Relaxed point defects in NbW (Pm-3m)

Each is one defect in a periodic cell, named by the atoms that it adds and removes. Nearby atoms may have rearranged, and its site needn't be the most stable one. Unless it was free, the lattice is the bulk crystal's, which may come from another functional.

One interstitial H atom (HNb4W4), relaxed in r2SCAN with the lattice free:
9
Lattice="-3.262 -3.2449 -3.2447 -3.262 -3.2449 3.2447 -3.262 3.2449 3.2447" pbc="T T T"
Nb -3.257 -3.234 0.005
H -6.519 -4.208 1.622
W -4.884 -1.599 1.622
W -1.631 -1.599 1.622
Nb -3.257 -3.234 3.239
Nb -3.257 0.033 3.219
Nb -6.519 -3.212 3.27
W -8.089 -1.621 4.867
W -4.95 -1.621 4.867
